Relaxed structures from a DFT study of RuCpEt(CO)2 adsorbed on hydroxylated α-Al2O3(0001), with 15.3 bridging OH per nm²

They can include metastable forms and reference structures, such as a clean host or a free molecule. Learned potentials proposed many of the starting structures, and made any amorphous part.

The free adsorbate (C9H10O2Ru), relaxed in r2SCAN+rVV10:
22
C9H10O2Ru
Ru 0.19 -0.715 -0.112
C 1.53 1.065 0.41
C 2.316 -0.13 0.506
C 1.773 -0.933 1.534
C 0.643 -0.242 2.084
C 0.513 0.989 1.396
H 1.7 1.885 -0.268
H 3.172 -0.373 -0.104
H 2.138 -1.898 1.847
H 0.02 -0.587 2.894
H -0.257 1.726 1.566
C -1.643 1.49 -1.263
C -1.732 0.164 -0.529
H -2.639 1.928 -1.398
H -1.203 1.375 -2.255
H -1.039 2.225 -0.726
H -2.349 -0.533 -1.096
H -2.205 0.286 0.449
C 0.393 -0.935 -1.934
O 0.536 -1.066 -3.07
C -0.667 -2.348 -0.008
O -1.191 -3.37 0.074

A slab (Al49C9H31O86Ru), relaxed in r2SCAN+rVV10 with the first 35 atoms held:
176
Lattice="12.5758 0 0 -6.2879 10.891 0 0 0 28" pbc="T T F"
Al 0.001 0 5
Al 8.085 1.556 5
Al 3.594 3.112 5
Al -0.897 4.668 5
Al 7.187 6.224 5
Al 2.696 7.78 5
Al -1.796 9.335 5
O 11.002 0.59 5.137
O 1.299 1.069 5.137
O 3.871 1.453 5.137
O 6.511 2.146 5.137
O 9.383 2.625 5.137
O -0.621 3.009 5.137
O 2.019 3.702 5.137
O 4.892 4.181 5.137
O 7.464 4.565 5.137
O -2.472 5.258 5.137
O 0.401 5.737 5.137
O 2.972 6.121 5.137
O 5.612 6.814 5.137
O -4.091 7.293 5.137
O -1.519 7.677 5.137
O 1.121 8.369 5.137
O 3.994 8.848 5.137
O 6.565 9.233 5.137
O -3.37 9.925 5.137
O -0.498 10.404 5.137
O 2.074 10.789 5.137
Al 5.391 1.038 6.002
Al 0.899 2.594 6.002
Al 8.984 4.149 6.002
Al 4.492 5.705 6.002
Al 0.001 7.261 6.002
Al -4.49 8.817 6.002
Al 3.594 10.373 6.002
Al 2.696 0.519 6.281
Al 10.78 2.075 6.28
Al 6.288 3.631 6.281
Al 1.797 5.187 6.282
Al -2.694 6.742 6.281
Al 5.391 8.298 6.282
Al 0.898 9.854 6.28
O 4.275 0.065 7.28
O 6.789 0.558 7.276
O 9.599 0.932 7.279
O -0.217 1.621 7.282
O 2.296 2.115 7.278
O 5.105 2.489 7.278
O 7.869 3.178 7.277
O 10.383 3.671 7.276
O 0.615 4.045 7.279
O 3.376 4.733 7.282
O 5.889 5.227 7.278
O 8.699 5.601 7.279
O -1.113 6.289 7.28
O 1.4 6.783 7.279
O 4.208 7.157 7.28
O 6.97 7.845 7.282
O -3.092 8.338 7.279
O -0.283 8.712 7.28
O 2.479 9.4 7.281
O 4.992 9.895 7.28
O -4.774 10.268 7.279
Al 8.085 1.557 8.145
Al 3.594 3.11 8.153
Al -0.898 4.666 8.15
Al 7.187 6.221 8.155
Al 2.697 7.778 8.151
Al -1.795 9.334 8.151
Al -6.285 10.89 8.151
Al 5.386 1.039 8.61
Al 0.896 2.595 8.612
Al 8.98 4.153 8.611
Al 4.49 5.705 8.613
Al -0.002 7.261 8.612
Al -4.493 8.815 8.612
Al 3.591 10.374 8.61
O 8.361 0.119 9.462
O 11.182 0.478 9.479
O 1.111 0.964 9.468
O 3.865 1.675 9.46
O 6.696 2.035 9.458
O 9.197 2.522 9.46
O -0.622 3.231 9.466
O 2.202 3.588 9.471
O 4.703 4.074 9.467
O 7.457 4.787 9.46
O -2.283 5.146 9.462
O 0.218 5.633 9.466
O 2.971 6.346 9.465
O 5.796 6.701 9.469
O 8.297 7.185 9.468
O -1.52 7.9 9.465
O 1.305 8.258 9.472
O 3.808 8.746 9.469
O 6.563 9.457 9.464
O -3.186 9.812 9.466
O -0.685 10.3 9.465
Al 2.699 0.517 10.385
Al 10.776 2.076 10.391
Al 6.286 3.63 10.388
Al 1.801 5.185 10.387
Al -2.694 6.739 10.391
Al 5.394 8.296 10.384
Al 0.896 9.854 10.385
Al 12.558 0.019 10.721
Al 8.059 1.578 10.706
Al 3.573 3.13 10.729
Al -0.917 4.691 10.719
Al 7.167 6.24 10.731
Al 2.675 7.8 10.723
Al -1.819 9.351 10.723
O 6.934 0.447 11.6
H 4.824 0.597 11.643
O 9.591 1.119 11.581
O -0.415 1.544 11.633
O 2.45 1.996 11.615
H 0.338 2.161 11.647
O 5.119 2.652 11.55
O 7.662 3.097 11.623
O -2.045 3.558 11.604
H 8.411 3.718 11.631
O 0.622 4.213 11.572
O 3.171 4.655 11.629
O 6.035 5.112 11.606
H 3.932 5.259 11.65
O 8.713 5.761 11.55
O -1.32 6.208 11.628
O 1.554 6.669 11.618
O 4.217 7.328 11.569
O 6.763 7.767 11.628
O -2.949 8.223 11.604
H 7.525 8.37 11.65
O -0.275 8.882 11.573
O 2.283 9.332 11.627
O 5.148 9.782 11.62
H 3.034 9.95 11.6
O -4.766 10.434 11.566
O -2.218 10.874 11.627
H -0.571 6.827 11.657
H 7.323 0.183 12.437
H 2.852 1.709 12.438
H -1.665 3.289 12.443
H 6.392 4.821 12.449
H 1.967 6.371 12.432
H -2.593 7.928 12.445
H 5.562 9.47 12.429
H 9.639 1.477 12.471
H 5.332 2.764 12.476
H 0.78 4.491 12.474
H 8.93 5.86 12.476
H 4.397 7.57 12.476
H -0.131 9.164 12.475
H -4.582 10.677 12.473
H 11.398 0.889 13.617
H 3.029 10.093 13.727
O 6.186 1.876 14.399
O 9.357 4.585 14.358
C 10.863 0.599 14.515
C 3.477 10.598 14.572
C 7.291 1.817 14.726
C 9.255 3.487 14.695
Ru 9.04 1.76 15.319
C 11.144 1.035 15.854
C 3.073 10.475 15.942
H -0.642 1.707 16.149
H 2.274 9.854 16.317
C 10.227 0.391 16.723
H 7.446 3.332 16.89
C 8.302 2.698 17.121
H 9.696 4.358 17.283
H 7.931 1.87 17.73
H 10.169 0.525 17.792
C 9.353 3.502 17.866
H 10.234 2.908 18.117
H 8.947 3.893 18.807

A slab (Al49C9H31O86Ru), relaxed in r2SCAN+rVV10 with the first 35 atoms held:
176
Lattice="12.5758 0 0 -6.2879 10.891 0 0 0 28" pbc="T T F"
Al 0.001 0 5
Al 8.085 1.556 5
Al 3.594 3.112 5
Al -0.897 4.668 5
Al 7.187 6.224 5
Al 2.696 7.78 5
Al -1.796 9.335 5
O 11.002 0.59 5.137
O 1.299 1.069 5.137
O 3.871 1.453 5.137
O 6.511 2.146 5.137
O 9.383 2.625 5.137
O -0.621 3.009 5.137
O 2.019 3.702 5.137
O 4.892 4.181 5.137
O 7.464 4.565 5.137
O -2.472 5.258 5.137
O 0.401 5.737 5.137
O 2.972 6.121 5.137
O 5.612 6.814 5.137
O -4.091 7.293 5.137
O -1.519 7.677 5.137
O 1.121 8.369 5.137
O 3.994 8.848 5.137
O 6.565 9.233 5.137
O -3.37 9.925 5.137
O -0.498 10.404 5.137
O 2.074 10.789 5.137
Al 5.391 1.038 6.002
Al 0.899 2.594 6.002
Al 8.984 4.149 6.002
Al 4.492 5.705 6.002
Al 0.001 7.261 6.002
Al -4.49 8.817 6.002
Al 3.594 10.373 6.002
Al 2.696 0.519 6.281
Al 10.78 2.075 6.281
Al 6.289 3.631 6.281
Al 1.798 5.187 6.281
Al -2.694 6.743 6.281
Al 5.39 8.299 6.282
Al 0.899 9.854 6.281
O 4.276 0.066 7.279
O 6.789 0.558 7.276
O 9.598 0.933 7.279
O -0.217 1.622 7.281
O 2.296 2.117 7.279
O 5.107 2.49 7.277
O 7.87 3.178 7.279
O 10.383 3.671 7.278
O 0.615 4.045 7.28
O 3.376 4.733 7.282
O 5.89 5.227 7.279
O 8.699 5.6 7.279
O -1.114 6.289 7.28
O 1.399 6.782 7.279
O 4.207 7.156 7.28
O 6.969 7.845 7.281
O -3.092 8.338 7.277
O -0.283 8.711 7.279
O 2.479 9.4 7.281
O 4.992 9.895 7.279
O -4.775 10.268 7.278
Al 8.085 1.555 8.149
Al -0.897 4.668 8.149
Al 3.596 3.11 8.151
Al 7.188 6.223 8.152
Al 2.695 7.778 8.152
Al -1.796 9.334 8.15
Al -6.286 10.89 8.15
Al 5.389 1.037 8.611
Al 0.897 2.595 8.61
Al 8.98 4.151 8.611
Al 4.489 5.706 8.612
Al -0.003 7.263 8.613
Al -4.493 8.816 8.612
Al 3.59 10.374 8.613
O 8.36 0.12 9.465
O 11.184 0.478 9.472
O 1.111 0.965 9.464
O 3.867 1.676 9.457
O 6.699 2.036 9.457
O 9.198 2.521 9.465
O -0.621 3.233 9.467
O 2.199 3.59 9.478
O 4.703 4.074 9.467
O 7.461 4.788 9.463
O -2.289 5.146 9.467
O 0.215 5.633 9.467
O 2.971 6.343 9.469
O 5.794 6.701 9.469
O 8.296 7.186 9.465
O -1.523 7.899 9.464
O 1.305 8.257 9.47
O 3.808 8.745 9.468
O 6.563 9.457 9.463
O -3.186 9.815 9.46
O -0.684 10.297 9.465
Al 2.698 0.516 10.382
Al 10.777 2.074 10.386
Al 6.291 3.629 10.383
Al 1.797 5.186 10.39
Al -2.697 6.742 10.394
Al 5.392 8.298 10.387
Al 0.899 9.853 10.394
Al 12.556 0.02 10.721
Al 8.062 1.575 10.718
Al 3.578 3.125 10.724
Al -0.924 4.691 10.716
Al 7.162 6.243 10.725
Al 2.674 7.803 10.723
Al -1.819 9.352 10.72
O 5.123 2.651 11.548
O 6.924 0.45 11.591
H 4.827 0.593 11.635
O 9.603 1.102 11.571
O -0.412 1.552 11.625
O 2.453 1.994 11.605
H 0.338 2.173 11.594
O 7.661 3.095 11.626
O -2.048 3.557 11.607
O 0.612 4.222 11.588
O 3.176 4.648 11.637
O 6.034 5.11 11.605
O 8.702 5.766 11.57
O -1.326 6.207 11.629
O 1.554 6.665 11.617
O 4.214 7.328 11.573
O 6.763 7.767 11.628
O -2.96 8.229 11.588
H 7.522 8.375 11.648
O -0.28 8.875 11.569
O 2.268 9.32 11.632
O 5.15 9.782 11.62
O -4.766 10.439 11.563
O -2.217 10.873 11.625
H 8.411 3.713 11.651
H 3.937 5.256 11.654
H -0.587 6.838 11.656
H 3.013 9.944 11.663
H 2.825 1.689 12.439
H -1.655 3.284 12.439
H 6.411 4.815 12.438
H 1.963 6.39 12.44
H 5.57 9.482 12.43
H 7.243 0.217 12.465
H 9.744 1.38 12.476
H 5.359 2.773 12.466
H 0.704 4.573 12.475
H 8.874 6.018 12.477
H 4.379 7.608 12.473
H -2.66 8.008 12.472
H -0.112 9.123 12.478
H -4.579 10.674 12.471
H 2.52 3.722 13.6
H 0.509 1.942 13.698
O 5.759 1.392 14.397
C 2.102 3.282 14.499
O -3.621 9.365 14.504
C 1.045 2.339 14.55
C 4.666 1.358 14.765
C -3.526 10.469 14.826
Ru 2.927 1.333 15.384
C 2.528 3.536 15.845
C 0.812 2.007 15.926
H 3.309 4.217 16.145
H 0.059 1.329 16.297
C 1.719 2.761 16.713
H -1.706 10.777 17.01
C 3.715 0.514 17.221
H -3.935 9.732 17.487
H 4.077 1.379 17.781
H 1.809 2.719 17.788
C -3.596 10.62 18.023
H 1.805 0.321 18.261
H -3.168 10.282 18.975

A slab (Al49C9H31O86Ru), relaxed in r2SCAN+rVV10 with the first 35 atoms held:
176
Lattice="12.5758 0 0 -6.2879 10.891 0 0 0 28" pbc="T T F"
Al 0.001 0 5
Al 8.085 1.556 5
Al 3.594 3.112 5
Al -0.897 4.668 5
Al 7.187 6.224 5
Al 2.696 7.78 5
Al -1.796 9.335 5
O 11.002 0.59 5.137
O 1.299 1.069 5.137
O 3.871 1.453 5.137
O 6.511 2.146 5.137
O 9.383 2.625 5.137
O -0.621 3.009 5.137
O 2.019 3.702 5.137
O 4.892 4.181 5.137
O 7.464 4.565 5.137
O -2.472 5.258 5.137
O 0.401 5.737 5.137
O 2.972 6.121 5.137
O 5.612 6.814 5.137
O -4.091 7.293 5.137
O -1.519 7.677 5.137
O 1.121 8.369 5.137
O 3.994 8.848 5.137
O 6.565 9.233 5.137
O -3.37 9.925 5.137
O -0.498 10.404 5.137
O 2.074 10.789 5.137
Al 5.391 1.038 6.002
Al 0.899 2.594 6.002
Al 8.984 4.149 6.002
Al 4.492 5.705 6.002
Al 0.001 7.261 6.002
Al -4.49 8.817 6.002
Al 3.594 10.373 6.002
Al 2.696 0.519 6.281
Al 10.78 2.075 6.281
Al 6.289 3.631 6.281
Al 1.797 5.187 6.281
Al -2.694 6.743 6.281
Al 5.39 8.298 6.282
Al 0.899 9.854 6.281
O 4.276 0.066 7.279
O 6.789 0.558 7.276
O 9.598 0.933 7.279
O -0.217 1.622 7.281
O 2.296 2.117 7.279
O 5.107 2.49 7.277
O 7.87 3.178 7.279
O 10.383 3.671 7.278
O 0.615 4.045 7.28
O 3.376 4.732 7.282
O 5.89 5.227 7.279
O 8.699 5.6 7.279
O -1.114 6.289 7.28
O 1.399 6.782 7.279
O 4.207 7.156 7.28
O 6.969 7.845 7.281
O -3.093 8.338 7.277
O -0.283 8.711 7.279
O 2.479 9.4 7.281
O 4.992 9.895 7.279
O -4.775 10.268 7.277
Al 8.085 1.555 8.149
Al -0.897 4.668 8.149
Al -6.286 10.89 8.15
Al 3.596 3.109 8.152
Al 7.188 6.222 8.152
Al 2.696 7.778 8.152
Al -1.796 9.334 8.15
Al 5.389 1.037 8.611
Al 0.897 2.595 8.61
Al 8.98 4.151 8.611
Al 4.488 5.705 8.613
Al -0.003 7.263 8.613
Al -4.493 8.816 8.612
Al 3.59 10.374 8.612
O 8.36 0.12 9.465
O 11.184 0.478 9.472
O 1.111 0.965 9.464
O 3.867 1.676 9.457
O 6.699 2.036 9.457
O 9.198 2.521 9.465
O -0.621 3.233 9.467
O 2.199 3.59 9.478
O 4.702 4.074 9.467
O 7.461 4.788 9.463
O -2.289 5.146 9.466
O 0.215 5.633 9.467
O 2.971 6.343 9.469
O 5.794 6.701 9.469
O 8.296 7.186 9.465
O -1.523 7.899 9.464
O 1.305 8.257 9.47
O 3.808 8.745 9.468
O 6.563 9.457 9.463
O -3.186 9.815 9.46
O -0.684 10.297 9.464
Al 2.698 0.516 10.381
Al 10.776 2.074 10.386
Al 6.291 3.629 10.383
Al 1.797 5.186 10.391
Al -2.697 6.741 10.394
Al 5.392 8.298 10.387
Al 0.899 9.852 10.394
Al 12.556 0.019 10.72
Al 8.062 1.575 10.718
Al 3.577 3.125 10.724
Al -0.924 4.691 10.716
Al 7.162 6.243 10.725
Al 2.674 7.803 10.724
Al -1.819 9.352 10.72
O 5.122 2.65 11.548
O 6.924 0.449 11.591
H 4.827 0.593 11.635
O 9.603 1.101 11.571
O -0.412 1.552 11.624
O 2.453 1.994 11.605
H 0.337 2.173 11.594
O 7.661 3.095 11.626
O -2.048 3.557 11.607
O 0.611 4.222 11.588
O 3.175 4.647 11.639
O 6.033 5.11 11.605
O 8.702 5.765 11.57
O -1.326 6.207 11.629
O 1.554 6.665 11.617
O 4.214 7.328 11.574
O 6.763 7.766 11.628
O -2.961 8.229 11.587
H 7.523 8.375 11.648
O -0.28 8.875 11.569
O 2.268 9.32 11.632
O 5.15 9.782 11.62
O -4.766 10.44 11.564
O -2.217 10.873 11.624
H 8.411 3.713 11.651
H 3.936 5.254 11.656
H -0.587 6.838 11.656
H 3.013 9.944 11.663
H 2.826 1.687 12.438
H -1.655 3.284 12.439
H 6.41 4.816 12.438
H 1.964 6.389 12.44
H 5.571 9.481 12.429
H 7.242 0.217 12.465
H 9.743 1.38 12.476
H 5.358 2.774 12.466
H 0.703 4.574 12.475
H 8.874 6.018 12.477
H 4.378 7.608 12.473
H -2.665 8.011 12.472
H -0.112 9.12 12.478
H -4.581 10.682 12.471
H 2.492 3.693 13.613
H 0.494 1.896 13.694
O 5.747 1.387 14.39
C 1.027 2.291 14.55
C 2.076 3.243 14.508
O -3.599 9.326 14.496
C 4.655 1.341 14.759
C -3.517 10.43 14.819
Ru 2.918 1.295 15.381
C 0.794 1.946 15.922
C 2.497 3.491 15.857
H 3.271 4.176 16.164
H 0.047 1.258 16.287
C 1.693 2.701 16.718
H -1.694 10.757 17
C 3.718 0.481 17.214
H -3.909 9.68 17.475
H 4.068 1.35 17.776
H 1.782 2.652 17.792
C -3.581 10.57 18.015
H 1.813 0.258 18.256
H -3.146 10.233 18.963

A slab (Al49C9H31O86Ru), relaxed in r2SCAN+rVV10 with the first 35 atoms held:
176
Lattice="12.5758 0 0 -6.2879 10.891 0 0 0 28" pbc="T T F"
Al 0.001 0 5
Al 8.085 1.556 5
Al 3.594 3.112 5
Al -0.897 4.668 5
Al 7.187 6.224 5
Al 2.696 7.78 5
Al -1.796 9.335 5
O 11.002 0.59 5.137
O 1.299 1.069 5.137
O 3.871 1.453 5.137
O 6.511 2.146 5.137
O 9.383 2.625 5.137
O -0.621 3.009 5.137
O 2.019 3.702 5.137
O 4.892 4.181 5.137
O 7.464 4.565 5.137
O -2.472 5.258 5.137
O 0.401 5.737 5.137
O 2.972 6.121 5.137
O 5.612 6.814 5.137
O -4.091 7.293 5.137
O -1.519 7.677 5.137
O 1.121 8.369 5.137
O 3.994 8.848 5.137
O 6.565 9.233 5.137
O -3.37 9.925 5.137
O -0.498 10.404 5.137
O 2.074 10.789 5.137
Al 5.391 1.038 6.002
Al 0.899 2.594 6.002
Al 8.984 4.149 6.002
Al 4.492 5.705 6.002
Al 0.001 7.261 6.002
Al -4.49 8.817 6.002
Al 3.594 10.373 6.002
Al 2.696 0.519 6.281
Al 10.78 2.075 6.281
Al 6.289 3.631 6.281
Al 1.797 5.187 6.281
Al -2.694 6.743 6.281
Al 5.391 8.299 6.28
Al 0.899 9.854 6.281
O 4.276 0.066 7.282
O 6.789 0.559 7.279
O 9.597 0.933 7.279
O -0.216 1.622 7.28
O 2.298 2.116 7.279
O 5.106 2.489 7.28
O 7.868 3.177 7.28
O 10.382 3.671 7.278
O 0.615 4.045 7.279
O 3.377 4.733 7.282
O 5.89 5.226 7.277
O 8.7 5.6 7.278
O -1.114 6.29 7.281
O 1.399 6.783 7.279
O 4.207 7.156 7.279
O 6.971 7.845 7.279
O -3.092 8.339 7.279
O -0.283 8.713 7.28
O 2.478 9.401 7.28
O 4.991 9.894 7.277
O -4.774 10.268 7.278
Al 7.188 6.222 8.15
Al 2.696 7.779 8.149
Al 8.085 1.555 8.151
Al 3.594 3.11 8.152
Al -0.897 4.667 8.151
Al -1.795 9.334 8.152
Al -6.286 10.89 8.15
Al 5.386 1.038 8.613
Al 0.896 2.594 8.612
Al 8.981 4.151 8.612
Al 4.49 5.706 8.61
Al -0.003 7.263 8.613
Al -4.493 8.817 8.612
Al 3.591 10.374 8.61
O 8.361 0.119 9.467
O 11.185 0.48 9.464
O 1.112 0.964 9.466
O 3.868 1.677 9.467
O 6.694 2.033 9.468
O 9.197 2.52 9.466
O -0.622 3.234 9.464
O 2.203 3.59 9.471
O 4.704 4.077 9.469
O 7.46 4.787 9.459
O -2.288 5.146 9.467
O 0.214 5.631 9.465
O 2.969 6.343 9.463
O 5.799 6.701 9.462
O 8.299 7.187 9.465
O -1.52 7.901 9.467
O 1.306 8.26 9.471
O 3.805 8.742 9.464
O 6.562 9.456 9.458
O -3.187 9.814 9.469
O -0.684 10.3 9.468
Al 2.692 0.516 10.394
Al 10.782 2.074 10.385
Al 6.29 3.63 10.386
Al 1.796 5.186 10.385
Al -2.696 6.741 10.393
Al 5.394 8.297 10.381
Al 0.898 9.852 10.388
Al 12.551 0.019 10.721
Al 8.064 1.578 10.721
Al 3.572 3.129 10.724
Al -0.922 4.689 10.722
Al 7.165 6.243 10.72
Al 2.683 7.798 10.719
Al -1.821 9.355 10.723
O 6.943 0.442 11.614
H 4.818 0.605 11.648
O 9.604 1.1 11.57
O -0.426 1.541 11.626
O 2.445 2.003 11.614
O 5.114 2.654 11.569
O 7.661 3.097 11.627
O -2.044 3.556 11.61
O 0.623 4.216 11.57
O 3.179 4.661 11.631
O 6.042 5.109 11.611
H 3.937 5.273 11.607
O 8.706 5.766 11.559
O -1.32 6.21 11.629
O 1.537 6.676 11.593
H -0.569 6.828 11.646
O 4.226 7.315 11.554
O 6.761 7.765 11.626
O -2.947 8.224 11.61
O -0.278 8.885 11.577
O 2.283 9.319 11.639
O 5.129 9.778 11.592
H 3.04 9.932 11.639
O -4.773 10.436 11.564
O -2.22 10.877 11.631
H 0.332 2.149 11.652
H 8.412 3.715 11.652
H 7.513 8.381 11.652
H 7.351 0.161 12.436
H 2.829 1.702 12.441
H -1.648 3.271 12.437
H 6.46 4.834 12.432
H -2.569 7.933 12.443
H 5.501 9.516 12.436
H 9.775 1.372 12.471
H 5.294 2.916 12.471
H 0.778 4.468 12.48
H 8.844 5.975 12.482
H 1.859 6.411 12.455
H 4.473 7.505 12.461
H -0.143 9.182 12.476
H -4.639 10.651 12.486
H 2.724 8.326 13.685
H 3.34 5.687 13.769
O 7.306 5.802 14.372
O 6.515 9.95 14.507
C 3.249 6.356 14.617
C 2.941 7.74 14.572
C 6.442 6.462 14.761
C 5.948 9.007 14.857
Ru 5.064 7.489 15.426
C 2.948 8.231 15.92
C 3.442 5.986 15.988
H 2.741 9.245 16.224
H 3.67 4.997 16.352
C 3.241 7.146 16.781
H 7.205 8.073 17.019
C 6.221 7.659 17.24
H 6.919 5.607 17.403
H 5.692 8.4 17.844
H 3.338 7.202 17.854
C 6.37 6.346 17.988
H 5.407 5.902 18.248
H 6.921 6.494 18.925

The free adsorbate (C9H10O2Ru), relaxed in r2SCAN+rVV10:
22
C9H10O2Ru
Ru -0.336 0.008 -0.666
C 1.774 -0.713 -0.149
C 1.485 -1.106 -1.497
C 0.4 -2.01 -1.468
C 0.006 -2.185 -0.101
C 0.866 -1.395 0.7
H 2.559 -0.044 0.164
H 2.006 -0.767 -2.379
H -0.056 -2.482 -2.324
H -0.785 -2.826 0.255
H 0.812 -1.298 1.773
C 0.014 1.752 1.86
C -1.054 0.96 1.127
H -0.38 2.161 2.798
H 0.373 2.594 1.265
H 0.885 1.144 2.115
H -1.902 1.605 0.897
H -1.433 0.143 1.746
C -0.082 1.698 -1.368
O 0.093 2.747 -1.81
C -2.08 0.014 -1.276
O -3.165 -0.001 -1.661
